Relaxed point defects in AgMg2GaS4 (I-42m)

Each is one defect in a periodic cell, named by the atoms that it adds and removes. Nearby atoms may have rearranged, and its site needn't be the most stable one. Unless it was free, the lattice is the bulk crystal's, which may come from another functional.

S in place of one Ag atom (Ag5Ga6Mg12S25, charge +1), relaxed in r2SCAN:
48
Lattice="2.8687 -8.606 -5.3747 2.8687 8.606 -5.3747 8.606 -2.8687 5.3747" pbc="T T T"
Mg 5.688 -2.87 -8.132
S 7.024 -4.428 -6.774
S 4.422 -1.288 -6.78
S 10.151 -1.305 -6.777
S 7.027 1.317 -6.677
S 4.414 4.374 -6.721
Ag 8.607 -2.86 -5.426
Ga 5.699 -0.007 -5.377
Ga 5.827 -5.611 -5.274
Ag 8.609 2.849 -5.347
S 3.336 -8.076 -4.991
S 10.144 -4.431 -4.106
S 7.036 -1.331 -4.09
S 12.806 -1.207 -4.135
S 4.492 7.03 -4.101
S 7.069 -7.026 -4.035
S 4.423 -4.353 -4.044
S 4.351 1.268 -4.021
S 10.148 1.272 -4.045
S 7.025 4.376 -4.032
Mg 11.462 -2.886 -2.771
Mg 5.709 -8.557 -2.696
Mg 2.925 -5.72 -2.688
Mg 8.62 -5.687 -2.701
Mg 5.773 -2.845 -2.673
Mg 2.86 -0.129 -2.705
Mg 8.575 -0.043 -2.7
Mg 5.724 2.795 -2.691
Mg 11.425 2.842 -2.653
Mg 8.61 5.64 -2.645
S 9.922 -1.596 -1.368
S 9.919 -7.243 -1.344
S 7.28 -4.198 -1.323
S 4.196 -1.58 -1.314
S 7.241 1.468 -1.325
S 9.903 4.114 -1.287
S 1.51 1.557 -1.144
Ga 8.535 -8.544 -0.114
Ga 2.903 -2.959 -0.058
Ag 11.486 -5.667 -0.04
Ga 8.612 -2.894 -0.012
Ag 11.445 -0.029 -0.023
Ga 8.573 2.811 -0.049
Ag 5.734 -0.056 0.058
S 9.883 -4.224 1.342
S 9.879 1.492 1.334
S 7.279 -1.633 1.354
Mg 8.481 0.008 2.636

S in place of one Ag atom (Ag5Ga6Mg12S25, charge +2, atomic moments summing to 0.7 μB), loosely relaxed in r2SCAN:
48
Lattice="2.8687 -8.606 -5.3747 2.8687 8.606 -5.3747 8.606 -2.8687 5.3747" pbc="T T T"
Mg 5.703 -2.92 -8.049
Mg 8.571 -0.072 -8.046
S 10.197 -1.381 -6.766
S 7.008 -4.499 -6.703
S 4.428 -1.314 -6.724
S 4.406 4.374 -6.711
S 7.05 1.254 -6.647
Ag 8.562 -2.861 -5.43
Ag 2.878 -2.818 -5.365
Ga 5.724 5.661 -5.365
Ga 5.69 -0.029 -5.316
Ga 5.807 -5.618 -5.169
S 12.976 -1.171 -4.225
S 10.164 -4.42 -4.136
S 10.217 1.224 -4.078
S 7.047 4.327 -4.078
S 7.03 -7.067 -3.975
S 4.433 -4.314 -3.971
S 7.042 -1.345 -4.05
S 4.357 1.28 -3.996
S 4.447 6.931 -4.006
Mg 8.6 -5.655 -2.727
Mg 11.481 -2.958 -2.729
Mg 8.609 -0.048 -2.716
Mg 5.733 2.801 -2.67
Mg 8.633 5.64 -2.746
Mg 3.023 -5.667 -2.551
Mg 5.75 -2.786 -2.585
Mg 2.839 -0.057 -2.648
S 9.933 -7.187 -1.378
S 9.965 -1.596 -1.398
S 9.887 4.056 -1.381
S 7.288 -4.181 -1.301
S 4.136 -1.54 -1.253
S 7.276 1.464 -1.326
S 1.397 1.717 -1.156
Ga 8.552 -8.519 -0.22
S 11.475 -10.874 -0.015
Ag 5.78 -5.797 -0.023
Ga 8.647 -2.872 -0.025
Ag 11.465 -0.056 -0.031
Ag 5.716 -0.007 0.049
Ga 8.597 2.794 -0.028
S 9.914 -4.174 1.35
S 7.298 -1.593 1.304
S 9.929 1.509 1.308
Mg 8.472 0.081 2.563
Mg 8.629 -5.785 2.658

S in place of one Mg atom (Ag6Ga6Mg11S25, charge +2), loosely relaxed in r2SCAN:
48
Lattice="2.8687 -8.606 -5.3747 2.8687 8.606 -5.3747 8.606 -2.8687 5.3747" pbc="T T T"
Mg 5.742 -2.887 -8.04
S 5.73 2.888 -7.811
S 10.119 -1.284 -6.758
S 7.033 -4.412 -6.679
S 4.426 -1.257 -6.75
S 6.877 1.558 -6.618
S 4.591 4.165 -6.606
Ga 5.714 -5.721 -5.363
Ag 8.622 -2.869 -5.431
Ga 5.54 -0.003 -5.25
S 12.726 -1.438 -4.154
S 10.139 -4.443 -4.086
S 4.464 -4.257 -4.117
S 7.068 -1.23 -4.136
S 10.161 1.265 -4.057
S 4.417 6.988 -4.099
S 7.001 -7.022 -4.013
S 4.334 1.34 -3.936
S 7.131 4.35 -3.948
Mg 5.698 -8.602 -2.768
Mg 8.616 -5.743 -2.693
Mg 11.386 -2.889 -2.715
Mg 5.83 -2.807 -2.7
Mg 8.586 0.006 -2.663
Mg 2.797 -0.019 -2.584
Mg 5.729 2.853 -2.587
Mg 8.668 5.734 -2.612
S 9.933 -7.276 -1.326
S 7.314 -4.171 -1.346
S 4.205 -1.585 -1.316
S 9.89 -1.569 -1.333
S 7.279 1.516 -1.288
S 1.513 1.566 -1.276
S 9.974 4.089 -1.33
Ga 8.602 -8.609 -0.058
Ag 11.502 -5.679 -0.06
Ag 5.854 -5.713 0.031
Ga 8.595 -2.875 0.029
Ga 8.601 2.836 0.011
Ag 11.43 5.692 -0.039
Ga 3.083 -2.857 0.146
Ag 11.347 -0.078 0.091
Ag 5.707 0.004 0.072
S 9.936 -4.201 1.343
S 9.933 1.558 1.35
S 7.29 -1.566 1.352
Mg 8.624 -5.792 2.61
Mg 8.6 -0.003 2.695

S in place of one Mg atom (Ag6Ga6Mg11S25, charge -2), loosely relaxed in r2SCAN:
48
Lattice="2.8687 -8.606 -5.3747 2.8687 8.606 -5.3747 8.606 -2.8687 5.3747" pbc="T T T"
Mg 5.835 -2.866 -8.278
S 4.295 3.597 -7.34
S 7.08 -4.437 -6.837
S 4.459 -1.404 -6.803
S 10.192 -1.286 -6.753
S 6.918 1.379 -6.752
S 4.099 5.084 -5.851
Ag 8.637 -2.898 -5.483
Ga 5.799 -0.048 -5.492
Ag 8.509 2.79 -5.493
Ga 5.762 -5.69 -5.405
Ag 3.013 -2.986 -5.369
Ga 11.514 -0.06 -5.344
S 7.153 -7.017 -4.108
S 10.203 -4.457 -4.124
S 7.055 -1.398 -4.105
S 12.815 -1.345 -4.092
S 4.458 1.212 -4.067
S 10.08 1.283 -4.149
S 4.449 -4.55 -4.033
S 7.19 4.484 -4.002
S 4.591 7.327 -3.868
Mg 5.738 -2.986 -2.778
Mg 11.557 -2.891 -2.776
Mg 8.601 -0.068 -2.775
Mg 5.759 2.875 -2.826
Mg 8.681 -5.746 -2.715
Mg 2.89 -0.067 -2.715
Mg 11.547 2.634 -2.701
Mg 5.811 -8.332 -2.511
S 9.81 -1.745 -1.454
S 4.324 -1.531 -1.365
S 1.628 1.522 -1.381
S 7.321 1.549 -1.447
S 9.985 4.121 -1.373
S 9.937 -7.321 -1.348
S 7.279 -4.276 -1.348
Ag 11.395 -0.364 -0.093
Ga 8.641 2.821 -0.072
Ga 8.602 -3.006 0
Ag 0.023 -0.001 0.002
Ag 5.859 0.022 0.002
Ga 3.108 -2.585 0.22
S 9.946 -4.296 1.326
S 7.356 -1.605 1.322
S 9.901 1.466 1.267
Mg 8.638 -0.03 2.708
Mg 5.829 -2.858 2.766

S in place of one Mg atom (Ag6Ga6Mg11S25, charge +1, atomic moments summing to 0.7 μB), relaxed in r2SCAN:
48
Lattice="2.8687 -8.606 -5.3747 2.8687 8.606 -5.3747 8.606 -2.8687 5.3747" pbc="T T T"
Mg 5.745 -2.864 -8.046
S 5.784 2.93 -7.59
S 7.074 -4.417 -6.755
S 4.424 -1.239 -6.776
S 10.066 -1.247 -6.805
S 6.933 1.553 -6.471
S 4.551 4.185 -6.44
Ag 8.62 -2.863 -5.454
Ga 5.722 -5.677 -5.421
Ga 5.574 -0.031 -5.267
S 4.478 -4.244 -4.219
S 12.708 -1.435 -4.235
S 6.993 -7.001 -4.057
S 10.135 -4.431 -4.103
S 7.07 -1.269 -4.109
S 4.406 7.044 -4.081
S 10.19 1.238 -4.016
S 4.35 1.292 -3.933
S 7.137 4.392 -3.926
Mg 5.652 -8.518 -2.764
Mg 11.421 -2.848 -2.773
Mg 8.599 -5.732 -2.724
Mg 5.785 -2.86 -2.734
Mg 8.595 -0.021 -2.657
Mg 11.532 2.761 -2.716
Mg 2.808 -0.05 -2.596
Mg 5.759 2.828 -2.634
Mg 8.662 5.752 -2.582
S 9.884 -7.279 -1.365
S 9.973 4.065 -1.353
S 7.304 -4.178 -1.349
S 4.202 -1.608 -1.316
S 9.898 -1.598 -1.324
S 7.283 1.499 -1.291
S 1.541 1.574 -1.334
Ga 8.583 -8.64 -0.075
Ag 11.46 -5.686 -0.121
Ga 8.595 -2.9 0.034
Ga 8.6 2.838 0.002
Ag 5.92 -5.681 0.131
Ag 11.308 -0.106 0.144
Ag 5.696 -0.008 0.066
Ga 3.042 -2.842 0.163
S 9.927 -4.233 1.353
S 7.291 -1.576 1.352
S 9.91 1.573 1.373
Mg 8.584 0.001 2.701
Ag 8.586 -2.892 5.274

S in place of one Mg atom (Ag6Ga6Mg11S25, charge -1, atomic moments summing to 0.7 μB), loosely relaxed in r2SCAN:
48
Lattice="2.8687 -8.606 -5.3747 2.8687 8.606 -5.3747 8.606 -2.8687 5.3747" pbc="T T T"
Mg 5.775 -2.839 -8.033
S 4.79 3.853 -7.972
S 7.139 -4.443 -6.806
S 10.159 -1.313 -6.775
S 6.945 1.345 -6.779
S 4.431 -1.336 -6.686
S 4.076 4.652 -6.209
Ga 5.821 -5.731 -5.435
Ag 8.63 -2.867 -5.431
Ga 5.837 -0.016 -5.434
Ga 11.461 -0.044 -5.384
Ag 2.963 -2.991 -5.345
Ga 5.829 5.808 -5.199
Ag 2.749 2.681 -5.07
S 7.134 -7.074 -4.1
S 4.543 -4.517 -4.114
S 10.2 -4.407 -4.074
S 12.802 -1.321 -4.103
S 10.072 1.267 -4.118
S 7.07 -1.369 -4.04
S 4.496 1.218 -4.003
S 7.147 4.399 -4.035
S 4.465 7.136 -3.97
Mg 5.744 -2.974 -2.757
Mg 8.651 -5.75 -2.727
Mg 11.556 -2.861 -2.711
Mg 2.894 -0.072 -2.696
Mg 8.613 -0.057 -2.702
Mg 5.811 2.82 -2.73
Mg 5.735 -8.46 -2.623
S 7.335 -4.21 -1.352
S 1.623 1.525 -1.384
S 9.962 4.139 -1.378
S 9.909 -7.309 -1.336
S 4.19 -1.655 -1.349
S 9.959 -1.58 -1.337
S 7.335 1.518 -1.331
Ag 5.693 -5.819 -0.184
Ga 8.641 -2.906 -0.016
Ag 5.756 -0.075 -0.036
Ga 8.634 2.87 -0.021
S 9.95 -4.225 1.299
S 7.341 -1.578 1.321
S 9.896 1.586 1.401
Mg 8.632 -5.861 2.557
Mg 5.789 -2.868 2.706
Mg 8.612 -0.022 2.731
Ag 8.606 -2.859 5.33

S in place of one Ga atom (Ag6Ga5Mg12S25, charge +3), loosely relaxed in r2SCAN:
48
Lattice="2.8687 -8.606 -5.3747 2.8687 8.606 -5.3747 8.606 -2.8687 5.3747" pbc="T T T"
Mg 5.839 -2.94 -8.103
Mg 8.673 -0.115 -8.059
Mg 5.664 2.921 -8.069
S 7.07 -4.472 -6.68
S 4.415 4.444 -6.682
S 10.191 -1.333 -6.642
S 4.478 -1.27 -6.541
S 7.007 1.249 -6.506
Ag 8.74 -3.019 -5.467
Ga 5.737 -5.796 -5.363
S 5.731 -0.009 -5.387
Ag 2.844 -2.917 -5.33
S 6.976 -1.248 -4.281
S 4.456 1.25 -4.263
S 4.408 -4.472 -4.052
S 10.179 1.334 -4.071
S 7.052 4.442 -4.066
S 4.402 7.086 -4.051
S 7.003 -7.056 -3.959
S 10.198 -4.46 -3.965
S 12.846 -1.348 -4.04
Mg 5.625 -2.919 -2.664
Mg 11.421 -2.78 -2.726
Mg 2.804 -0.11 -2.691
Mg 8.646 0.121 -2.664
Mg 5.818 2.913 -2.662
Mg 8.617 5.727 -2.67
Mg 8.612 -5.77 -2.647
S 7.27 -4.15 -1.395
S 9.851 -1.54 -1.367
S 1.615 1.538 -1.393
S 9.956 -7.308 -1.314
S 4.202 -1.516 -1.32
S 7.253 1.534 -1.293
S 9.913 4.169 -1.318
Ag 11.354 0.081 -0.106
Ga 8.655 -8.61 0.032
Ag 5.799 -5.659 0.028
Ga 2.868 -2.833 0.002
Ga 8.543 -2.85 -0.003
Ga 8.614 2.865 0.007
Ag 5.704 0.034 0.101
S 9.893 -4.192 1.262
S 7.268 -1.556 1.338
S 9.92 1.568 1.376
Mg 8.602 -5.714 2.691
Mg 8.605 -0.033 2.685
Ag 8.63 -2.849 5.257

S in place of one Ga atom (Ag6Ga5Mg12S25, charge +1), relaxed in r2SCAN:
48
Lattice="2.8687 -8.606 -5.3747 2.8687 8.606 -5.3747 8.606 -2.8687 5.3747" pbc="T T T"
Mg 5.769 -2.891 -8.065
Mg 5.708 2.889 -8.063
S 7.048 -4.45 -6.7
S 10.169 -1.334 -6.696
S 7.12 1.374 -6.684
S 4.418 4.435 -6.694
S 4.377 -1.376 -6.641
Ga 5.735 -5.766 -5.37
Ag 8.661 -2.941 -5.412
S 5.738 0.003 -5.361
Ga 11.478 -0.02 -5.367
S 7.091 -1.382 -4.092
S 10.167 1.309 -4.053
S 4.365 1.364 -4.075
S 7.057 4.439 -4.054
S 7.052 -7.058 -4.037
S 4.42 -4.45 -4.044
S 10.183 -4.446 -4.025
S 12.799 -1.329 -4.032
S 4.417 7.063 -4.031
Mg 5.774 -8.632 -2.693
Mg 8.607 -5.751 -2.688
Mg 5.694 -2.896 -2.676
Mg 11.461 -2.853 -2.69
Mg 2.832 -0.03 -2.678
Mg 8.624 0.022 -2.686
Mg 5.771 2.896 -2.681
Mg 11.469 2.869 -2.688
S 7.308 -4.158 -1.367
S 9.905 -7.319 -1.338
S 9.91 -1.552 -1.337
S 4.178 -1.548 -1.338
S 7.289 1.546 -1.34
S 1.559 1.553 -1.346
S 9.921 4.178 -1.334
Ag 11.416 -5.809 0.028
Ag 5.8 -5.677 0.006
Ga 2.863 -2.853 0.007
Ga 8.596 -2.859 0.003
Ag 5.732 0.002 -0.002
Ag 11.409 0.049 -0.026
Ga 8.613 2.867 -0.012
S 9.907 -4.188 1.316
S 7.288 -1.552 1.322
S 9.908 1.574 1.358
Mg 5.751 -2.87 2.684
Mg 8.599 -0.011 2.685
Ag 8.61 -2.869 5.349

Ag in place of one S atom (Ag7Ga6Mg12S23, charge +1), relaxed in r2SCAN:
48
Lattice="2.8687 -8.606 -5.3747 2.8687 8.606 -5.3747 8.606 -2.8687 5.3747" pbc="T T T"
Mg 5.71 -2.91 -8.066
S 7.034 -4.448 -6.712
S 4.416 -1.326 -6.726
S 10.114 -1.332 -6.716
S 4.417 4.384 -6.715
Ag 7.367 1.653 -6.379
Ga 5.728 -5.763 -5.395
Ag 2.874 -2.889 -5.359
Ag 8.579 -2.912 -5.375
Ga 5.726 -0.007 -5.424
Ag 2.857 2.862 -5.342
S 10.153 -4.443 -4.065
S 12.746 -1.366 -4.097
S 7.046 -1.316 -4.082
S 4.416 1.294 -4.063
S 10.142 1.279 -4.053
S 7.014 4.398 -4.051
S 4.376 6.999 -4.084
S 7.016 -7.059 -4.019
S 4.425 -4.462 -4.033
Mg 5.758 -8.721 -2.807
Mg 2.749 -5.706 -2.823
Mg 8.623 -5.759 -2.71
Mg 11.444 -2.895 -2.697
Mg 5.712 -2.842 -2.723
Mg 2.853 -0.017 -2.708
Mg 8.571 -0.028 -2.678
Mg 5.707 2.826 -2.674
Mg 11.483 2.852 -2.685
Mg 8.587 5.733 -2.678
S 7.342 -4.119 -1.416
S 9.894 4.144 -1.364
S 9.912 -7.304 -1.331
S 4.175 -1.556 -1.334
S 9.938 -1.538 -1.338
S 1.545 1.536 -1.343
S 7.273 1.531 -1.334
Ga 8.586 -8.623 -0.048
Ga 2.861 -2.882 -0.045
Ga 8.629 -2.833 -0.011
Ag 5.721 0.001 0.015
Ga 8.593 2.841 -0.007
Ag 6.161 -5.319 0.391
S 9.902 -4.197 1.309
S 7.272 -1.576 1.326
S 9.896 1.534 1.329
Mg 8.59 -0.021 2.679
Ag 8.591 -2.901 5.299

Ag in place of one S atom (Ag7Ga6Mg12S23, charge +3), loosely relaxed in r2SCAN:
48
Lattice="2.8687 -8.606 -5.3747 2.8687 8.606 -5.3747 8.606 -2.8687 5.3747" pbc="T T T"
Mg 5.737 -2.895 -8.207
S 10.099 -1.359 -6.853
S 4.39 -1.332 -6.858
S 4.367 4.324 -6.82
S 6.989 -4.315 -6.725
Ga 5.745 -5.675 -5.412
Ag 8.643 -2.899 -5.45
Ag 2.921 -2.832 -5.318
Ga 5.25 -0.431 -5.084
Ag 7.19 1.419 -4.339
S 12.734 -1.375 -4.215
S 4.386 6.983 -4.237
S 7.12 -6.937 -4.107
S 10.155 -4.416 -4.125
S 7.086 -1.275 -4.123
S 10.093 1.225 -4.13
S 6.977 4.305 -4.149
S 4.543 -4.334 -4.023
S 4.364 1.319 -4.041
Mg 6.137 -8.918 -3.315
Mg 2.522 -5.316 -3.326
Mg 11.425 -2.843 -2.799
Mg 8.703 -5.728 -2.701
Mg 11.417 2.839 -2.738
Mg 5.813 -2.831 -2.596
Mg 2.792 -0.002 -2.57
Mg 8.727 -0.082 -2.524
Mg 5.643 2.947 -2.547
S 7.448 -4.107 -1.391
S 7.277 1.531 -1.411
S 9.88 4.135 -1.418
S 9.943 -7.276 -1.293
S 4.2 -1.554 -1.315
S 10.032 -1.601 -1.275
S 1.542 1.623 -1.308
Ga 8.547 -8.667 -0.168
Ga 2.823 -2.966 -0.174
Ga 8.589 2.865 -0.054
Ag 5.775 0.005 0.019
Ag 11.428 0.065 0.002
Ga 8.688 -2.853 0.054
Ag 6.135 -5.371 0.217
S 7.294 -1.576 1.319
S 9.862 1.551 1.29
S 9.949 -4.209 1.374
Mg 5.727 -2.942 2.603
Mg 8.579 0.006 2.674
Ag 8.575 -2.903 5.18

Ag in place of one S atom (Ag7Ga6Mg12S23, charge -1), loosely relaxed in r2SCAN:
48
Lattice="2.8687 -8.606 -5.3747 2.8687 8.606 -5.3747 8.606 -2.8687 5.3747" pbc="T T T"
Ag 5.724 0.038 -10.523
Mg 5.696 -2.793 -8.089
Ag 6.215 0.481 -7.216
S 10.133 -1.262 -6.884
S 4.428 4.362 -6.81
S 7.066 -4.312 -6.747
S 4.486 -1.223 -6.722
Ag 7.862 2.116 -5.748
Ga 5.766 -5.651 -5.449
Ag 8.62 -2.735 -5.436
Ag 2.978 2.835 -5.363
Ga 5.727 5.635 -5.406
Ga 6.23 0.466 -4.642
S 7.169 -6.954 -4.206
S 10.02 1.34 -4.203
S 7.097 4.275 -4.188
S 10.179 -4.358 -4.111
S 4.471 -4.303 -4.143
S 12.699 -1.2 -4.086
S 4.491 7.01 -4.072
S 7.137 -1.508 -3.768
S 4.244 1.329 -3.744
Mg 5.773 -8.401 -2.858
Mg 3.013 -5.706 -2.837
Mg 11.4 2.802 -2.767
Mg 8.624 -5.646 -2.729
Mg 11.523 -2.868 -2.704
Mg 5.727 2.906 -2.662
Mg 8.707 -0.055 -2.648
Mg 5.758 -2.99 -2.529
Mg 2.737 -0.049 -2.531
S 9.912 -7.253 -1.404
S 7.352 1.567 -1.364
S 4.159 -1.608 -1.313
S 9.985 -1.606 -1.267
S 1.469 1.612 -1.261
S 9.953 4.211 -1.349
S 7.264 -4.344 -1.195
Ga 8.531 -8.56 -0.111
Ag 11.462 -5.66 -0.071
Ag 5.796 -0.047 -0.098
Ga 8.602 -2.933 -0.015
Ga 8.629 2.897 -0.024
S 7.307 -1.576 1.306
S 9.943 1.564 1.288
S 9.905 -4.218 1.362
Mg 5.713 -2.928 2.589
Mg 8.602 0.02 2.642

Ag in place of one S atom (Ag7Ga6Mg12S23, charge -3), loosely relaxed in r2SCAN:
48
Lattice="2.8687 -8.606 -5.3747 2.8687 8.606 -5.3747 8.606 -2.8687 5.3747" pbc="T T T"
Ag 5.719 0.079 -10.485
Mg 5.709 -2.69 -8.026
Ag 6.107 0.377 -7.663
S 10.078 -1.285 -6.879
S 7.083 -4.301 -6.776
S 4.472 4.363 -6.792
S 4.358 -1.343 -6.51
Ag 7.849 2.095 -6.093
Ga 5.753 -5.649 -5.495
Ag 8.604 -2.744 -5.367
Ga 11.258 0.084 -5.42
Ag 3.044 2.89 -5.269
Ga 5.799 5.572 -5.324
Ga 6.111 0.305 -5.02
S 7.197 -6.942 -4.293
S 4.46 -4.285 -4.232
S 9.899 1.459 -4.151
S 7.212 4.174 -4.155
S 12.659 -1.098 -4.063
S 10.217 -4.316 -4.042
S 4.561 7.002 -4.047
S 7.147 -1.484 -3.724
S 4.312 1.329 -3.725
Mg 5.792 -8.253 -2.781
Mg 3.141 -5.702 -2.774
Mg 8.578 -5.621 -2.746
Mg 11.396 2.785 -2.71
Mg 8.571 5.675 -2.747
Mg 5.78 -3.065 -2.562
Mg 11.629 -2.824 -2.632
Mg 8.693 -0.017 -2.618
Mg 5.779 2.893 -2.645
Mg 2.802 -0.071 -2.543
S 9.779 -7.302 -1.476
S 4.197 -1.673 -1.332
S 1.472 1.587 -1.305
S 7.362 1.581 -1.268
S 9.977 4.241 -1.284
S 7.296 -4.335 -1.154
S 10.052 -1.523 -1.24
Ag 11.249 -5.767 -0.184
Ag 5.796 -0.122 -0.099
Ga 8.657 -2.911 -0.032
Ga 8.654 2.932 0.041
S 7.323 -1.588 1.339
S 9.891 -4.22 1.421
S 9.964 1.602 1.36
Mg 8.583 0.035 2.665

Ag in place of one S atom (Ag7Ga6Mg12S23, charge +2, atomic moments summing to 0.5 μB), relaxed in r2SCAN:
48
Lattice="2.8687 -8.606 -5.3747 2.8687 8.606 -5.3747 8.606 -2.8687 5.3747" pbc="T T T"
Mg 5.718 -2.872 -8.1
S 7.054 -4.396 -6.77
S 4.436 -1.302 -6.725
S 10.072 -1.284 -6.722
S 4.327 4.429 -6.748
Ag 8.13 0.4 -5.7
Ga 5.742 -5.706 -5.469
Ag 8.566 -2.964 -5.348
Ga 5.64 -0.093 -5.277
S 7.075 -6.959 -4.102
S 4.479 -4.378 -4.09
S 12.771 -1.342 -4.096
S 4.406 1.336 -4.073
S 10.11 1.251 -4.07
S 6.968 4.437 -4.112
S 4.338 7.05 -4.146
S 10.167 -4.391 -4.023
S 7.072 -1.345 -3.948
Mg 5.935 -8.759 -3.094
Mg 2.611 -5.385 -3.063
Mg 8.627 -5.706 -2.689
Mg 11.454 -2.845 -2.663
Mg 2.832 0.016 -2.721
Mg 5.728 2.866 -2.709
Mg 11.389 2.939 -2.688
Mg 8.54 5.733 -2.742
Mg 5.698 -2.888 -2.607
Mg 8.594 -0.01 -2.527
S 1.545 1.585 -1.375
S 9.831 4.216 -1.361
S 9.918 -7.282 -1.336
S 7.311 -4.166 -1.341
S 9.933 -1.562 -1.278
S 4.144 -1.525 -1.349
S 7.259 1.589 -1.321
Ga 8.631 -8.621 -0.063
Ga 2.804 -2.856 -0.094
Ag 11.462 -5.715 0.008
Ga 8.592 -2.854 0.025
Ag 5.726 0.007 -0.018
Ag 11.428 0.026 0.032
Ga 8.573 2.893 0.011
Ag 5.91 -5.505 0.235
S 9.892 -4.194 1.327
S 7.245 -1.551 1.327
S 9.888 1.579 1.317
Mg 8.585 0.01 2.644
Ag 8.578 -2.849 5.224

Ag in place of one S atom (Ag7Ga6Mg12S23, charge -2, atomic moments summing to 0.5 μB), loosely relaxed in r2SCAN:
48
Lattice="2.8687 -8.606 -5.3747 2.8687 8.606 -5.3747 8.606 -2.8687 5.3747" pbc="T T T"
Ag 5.724 0.062 -10.48
Mg 5.724 -2.74 -8.025
Ag 6.153 0.429 -7.558
S 10.119 -1.298 -6.878
S 7.092 -4.328 -6.761
S 4.425 4.375 -6.801
S 4.469 -1.244 -6.563
Ag 7.797 2.046 -5.939
Ga 5.767 -5.66 -5.465
Ag 8.622 -2.763 -5.388
Ga 11.326 0.057 -5.441
Ga 5.753 5.598 -5.353
Ag 2.986 2.874 -5.306
Ga 6.113 0.34 -4.914
S 7.198 -6.945 -4.24
S 4.477 -4.281 -4.195
S 9.932 1.408 -4.202
S 7.156 4.195 -4.196
S 10.224 -4.326 -4.051
S 12.696 -1.138 -4.046
S 4.539 7.025 -4.031
S 7.133 -1.496 -3.771
S 4.261 1.318 -3.755
Mg 5.823 -8.328 -2.797
Mg 3.074 -5.658 -2.796
Mg 11.38 2.8 -2.757
Mg 8.577 5.654 -2.779
Mg 8.615 -5.627 -2.73
Mg 8.677 -0.025 -2.655
Mg 5.755 2.871 -2.677
Mg 11.583 -2.829 -2.633
Mg 5.768 -3.011 -2.546
Mg 2.762 -0.063 -2.537
S 9.851 -7.281 -1.43
S 4.17 -1.637 -1.311
S 10 -1.547 -1.261
S 1.473 1.594 -1.274
S 7.364 1.582 -1.308
S 9.971 4.229 -1.305
S 7.282 -4.326 -1.186
Ag 11.365 -5.712 -0.139
Ag 5.8 -0.084 -0.099
Ga 8.628 -2.915 -0.025
Ga 8.652 2.917 0.022
S 7.312 -1.583 1.325
S 9.9 -4.221 1.378
S 9.961 1.599 1.356
Mg 8.594 0.023 2.66

Ag in place of one Mg atom (Ag7Ga6Mg11S24, charge -1), relaxed in r2SCAN:
48
Lattice="2.8687 -8.606 -5.3747 2.8687 8.606 -5.3747 8.606 -2.8687 5.3747" pbc="T T T"
Mg 5.744 -2.852 -8.066
Ag 5.723 2.857 -8.072
S 7.081 -4.424 -6.753
S 4.439 -1.296 -6.716
S 10.138 -1.31 -6.747
S 7.111 1.285 -6.629
S 4.368 4.461 -6.64
Ga 5.741 -5.691 -5.39
Ag 8.606 -2.862 -5.391
Ga 5.786 -0.009 -5.374
Ga 11.466 -0.041 -5.377
Ga 5.698 5.738 -5.368
Ag 2.876 2.864 -5.348
Ag 8.618 2.863 -5.337
S 7.046 -7.034 -4.06
S 4.464 -4.37 -4.114
S 12.743 -1.384 -4.122
S 10.146 -4.431 -4.04
S 7.065 -1.335 -4.005
S 4.438 1.283 -4.036
S 10.183 1.293 -4.027
S 7.049 4.443 -4.039
S 4.417 7.082 -4.034
Mg 5.714 -8.567 -2.683
Mg 8.593 -5.746 -2.685
Mg 5.722 -2.896 -2.69
Mg 11.485 -2.859 -2.702
Mg 2.881 -0.014 -2.685
Mg 8.622 -0.007 -2.683
Mg 5.755 2.857 -2.719
Mg 11.49 2.85 -2.67
Mg 8.598 5.742 -2.687
S 1.58 1.563 -1.354
S 9.898 4.165 -1.351
S 9.897 -7.301 -1.336
S 7.294 -4.188 -1.32
S 4.178 -1.571 -1.323
S 9.924 -1.563 -1.315
S 7.295 1.548 -1.332
Ag 11.474 -5.731 -0.034
Ga 8.607 -2.875 0.006
Ag 5.725 -0.004 -0.006
Ga 8.6 2.87 0.005
S 9.918 -4.185 1.337
S 7.296 -1.555 1.336
S 9.902 1.566 1.352
Mg 8.601 0.002 2.708
Ag 8.612 -2.87 5.328

Ag in place of one Ga atom (Ag7Ga5Mg12S24, charge -2), relaxed in r2SCAN:
48
Lattice="2.8687 -8.606 -5.3747 2.8687 8.606 -5.3747 8.606 -2.8687 5.3747" pbc="T T T"
Mg 5.677 -2.87 -8.083
S 4.288 -1.43 -6.871
S 7.172 1.427 -6.868
S 7.028 -4.372 -6.701
S 10.153 -1.315 -6.749
S 4.436 4.419 -6.726
Ga 5.729 -5.687 -5.379
Ag 8.58 -2.826 -5.357
Ag 5.744 -0.027 -5.382
Ga 11.432 -0.01 -5.382
Ag 8.587 2.847 -5.406
Ga 5.741 5.714 -5.371
Ag 14.309 -2.891 -5.313
Ag 2.949 2.859 -5.323
S 7.092 -7.036 -4.12
S 4.419 -4.365 -4.07
S 10.123 -4.441 -4.102
S 12.747 -1.295 -4.042
S 10.157 1.303 -4.023
S 7.051 4.418 -4.02
S 4.435 7.025 -4.046
S 7.176 -1.432 -3.865
S 4.32 1.405 -3.862
Mg 5.739 -8.553 -2.731
Mg 2.915 -5.739 -2.717
Mg 8.595 -5.73 -2.708
Mg 5.794 -2.888 -2.661
Mg 11.453 -2.917 -2.71
Mg 8.63 -0.063 -2.654
Mg 5.686 2.873 -2.662
Mg 11.477 2.853 -2.684
Mg 2.869 0.048 -2.632
S 9.87 -7.319 -1.357
S 7.318 1.565 -1.361
S 7.339 -4.217 -1.271
S 4.18 -1.585 -1.321
S 9.988 -1.565 -1.28
S 1.494 1.569 -1.262
S 9.919 4.173 -1.33
Ag 11.432 -5.724 -0.089
Ag 5.775 -0.021 -0.063
Ga 8.665 -2.879 0.01
Ga 8.596 2.85 0.004
S 7.311 -1.568 1.331
S 9.9 1.511 1.288
S 9.932 -4.186 1.387
Mg 5.743 -2.875 2.681
Mg 8.606 0.003 2.694
